Relaxed point defects in NbIrGe (Pnma)

Each is one defect in a periodic cell, named by the atoms that it adds and removes. Nearby atoms may have rearranged, and its site needn't be the most stable one. Unless it was free, the lattice is the bulk crystal's, which may come from another functional.

One interstitial F atom (FGe24Ir24Nb24), relaxed in LDA with the lattice free:
73
Lattice="-6.4342 0 7.3572 0.0045 0 14.7181 0 11.5594 0" pbc="T T T"
Ir -0.924 2.877 3.23
Ir -0.924 6.732 3.23
Ir -0.928 10.584 3.203
Ge -1.571 0.957 4.585
Ge -1.543 4.804 4.584
Ge -1.571 8.652 4.585
Nb -3.381 2.891 4.992
Nb -3.381 6.718 4.992
Nb -3.4 10.584 4.968
Nb -0.102 10.584 5.843
Nb -0.159 2.865 6.041
Nb -0.159 6.744 6.041
Ge -4.768 0.974 6.413
Ge -4.777 4.804 6.437
Ge -4.768 8.635 6.413
Ir -2.273 0.934 6.932
Ir -2.299 4.804 6.891
Ir -2.273 8.675 6.932
Ir -4.14 2.88 7.798
Ir -4.14 6.729 7.798
Ir -4.285 10.584 7.77
F -0.051 10.584 7.892
Ge -1.67 2.901 8.247
Ge -1.67 6.708 8.247
Ge -2.016 10.584 8.423
Nb -6.269 4.804 8.649
Nb -6.258 0.996 8.656
Nb -6.258 8.613 8.656
Nb -3.041 4.804 9.719
Nb -3.076 1.04 9.762
Nb -3.076 8.569 9.762
Ge -4.9 2.912 10.117
Ge -4.9 6.697 10.117
Ge -4.878 10.584 10.124
Ir -0.904 2.876 10.559
Ir -0.904 6.733 10.559
Ir -0.95 10.584 10.595
Ir -5.516 0.957 11.465
Ir -5.514 4.804 11.497
Ir -5.516 8.652 11.465
Ge -1.541 0.96 11.934
Ge -1.553 4.804 11.93
Ge -1.541 8.648 11.934
Nb -3.388 2.875 12.338
Nb -3.388 6.734 12.338
Nb -3.374 10.584 12.363
Nb -0.172 2.886 13.395
Nb -0.172 6.723 13.395
Nb -0.165 10.584 13.361
Ge -4.727 0.948 13.797
Ge -4.768 4.804 13.806
Ge -4.727 8.661 13.797
Ir -2.26 0.971 14.248
Ir -2.289 4.804 14.248
Ir -2.26 8.638 14.248
Ir -4.132 2.883 15.169
Ir -4.132 6.726 15.169
Ir -3.945 10.584 15.19
Ge -1.665 2.888 15.625
Ge -1.665 6.721 15.625
Ge -1.558 10.584 15.59
Nb -6.239 1.065 16.018
Nb -6.248 4.804 16.028
Nb -6.239 8.544 16.018
Nb -3.026 0.93 17.062
Nb -3.021 4.804 17.075
Nb -3.026 8.679 17.062
Ge -4.836 2.895 17.497
Ge -4.836 6.714 17.497
Ge -4.889 10.584 17.466
Ir -5.498 0.957 18.816
Ir -5.515 4.804 18.839
Ir -5.498 8.652 18.816
